Relaxed crystal structures

SiO2 (R-3), relaxed in r2SCAN:
{"group": "R-3", "cell": {"a": 20.676, "c": 4.982}, "sites": [["Si", "18f", 0.247, 0.0484, 0.199], ["Si", "18f", 0.1953, 0.9487, 0.7141], ["O", "18f", 0.2041, 0.0129, 0.9199], ["O", "18f", 0.2222, 0.9832, 0.419], ["O", "18f", 0.2255, 0.1091, 0.3025], ["O", "18f", 0.3357, 0.0874, 0.1539]]}

Na2Si2O5 (P2/c), relaxed in r2SCAN:
{"group": "P2/c", "cell": {"a": 8.055, "b": 6.66, "c": 4.983, "beta": 108.38}, "sites": [["Na", "4g", 0.3615, 0.3435, 0.9441], ["Si", "4g", 0.2008, 0.1413, 0.3857], ["O", "4g", 0.2256, 0.0582, 0.7076], ["O", "4g", 0.3378, 0.3147, 0.4026], ["O", "2e", 0, 0.2192, 0.25]]}

K2Si2O5 (Cmme), relaxed in r2SCAN:
{"group": "Cmme", "cell": {"a": 5.333, "b": 15.951, "c": 7.243}, "sites": [["K", "8m", 0, 0.0781, 0.3292], ["Si", "8m", 0, 0.1512, 0.8711], ["O", "4g", 0, 0.25, 0.814], ["O", "8j", 0.25, 0.1345, 0], ["O", "8m", 0, 0.0912, 0.6977]]}

Na2Si2O5 (I-4), relaxed in r2SCAN:
{"group": "I-4", "cell": {"a": 15.344, "c": 4.785}, "sites": [["Na", "8g", 0.1879, 0.2775, 0.763], ["Na", "8g", 0.3222, 0.0933, 0.7397], ["Si", "8g", 0.0915, 0.1882, 0.3062], ["Si", "8g", 0.2074, 0.0288, 0.1947], ["O", "8g", 0.1214, 0.0889, 0.2419], ["O", "8g", 0.1656, 0.259, 0.2488], ["O", "8g", 0.2962, 0.0774, 0.2619], ["O", "8g", 0.0638, 0.1945, 0.6377], ["O", "8g", 0.0007, 0.2088, 0.1372]]}

Li2Si2O5 (P2/c), relaxed in r2SCAN:
{"group": "P2/c", "cell": {"a": 7.7, "b": 5.959, "c": 4.836, "beta": 109.6}, "sites": [["Li", "4g", 0.3804, 0.3552, 0.9951], ["Si", "4g", 0.2143, 0.1493, 0.4028], ["O", "4g", 0.2479, 0.0892, 0.7506], ["O", "4g", 0.3519, 0.3377, 0.3774], ["O", "2e", 0, 0.2195, 0.25]]}

Na2Si2O5 (Pbcm), relaxed in r2SCAN:
{"group": "Pbcm", "cell": {"a": 6.683, "b": 4.987, "c": 15.254}, "sites": [["Na", "8e", 0.3443, 0.0154, 0.0694], ["Si", "8e", 0.1402, 0.5392, 0.1487], ["O", "8e", 0.0579, 0.8479, 0.1351], ["O", "8e", 0.3155, 0.4848, 0.0815], ["O", "4d", 0.2133, 0.5052, 0.25]]}

Na2Si2O5 (P21/c), relaxed in r2SCAN:
{"group": "P2_1/c", "cell": {"a": 8.109, "b": 4.835, "c": 12.255, "beta": 104}, "sites": [["Na", "4e", 0.1204, 0.2467, 0.0565], ["Na", "4e", 0.363, 0.7246, 0.5275], ["Si", "4e", 0.0975, 0.7031, 0.2232], ["Si", "4e", 0.4728, 0.6818, 0.8183], ["O", "4e", 0.0485, 0.1252, 0.7326], ["O", "4e", 0.1102, 0.7323, 0.5986], ["O", "4e", 0.2743, 0.7457, 0.8202], ["O", "4e", 0.4056, 0.2441, 0.5629], ["O", "4e", 0.4838, 0.1468, 0.2865]]}

Na2Si2O5 (Pbcn), relaxed in r2SCAN:
{"group": "Pbcn", "cell": {"a": 6.401, "b": 4.878, "c": 15.448}, "sites": [["Na", "8d", 0.5984, 0.7631, 0.4405], ["Si", "8d", 0.3955, 0.2987, 0.3434], ["O", "4c", 0.5, 0.2392, 0.25], ["O", "8d", 0.1767, 0.1226, 0.3482], ["O", "8d", 0.548, 0.2395, 0.4222]]}
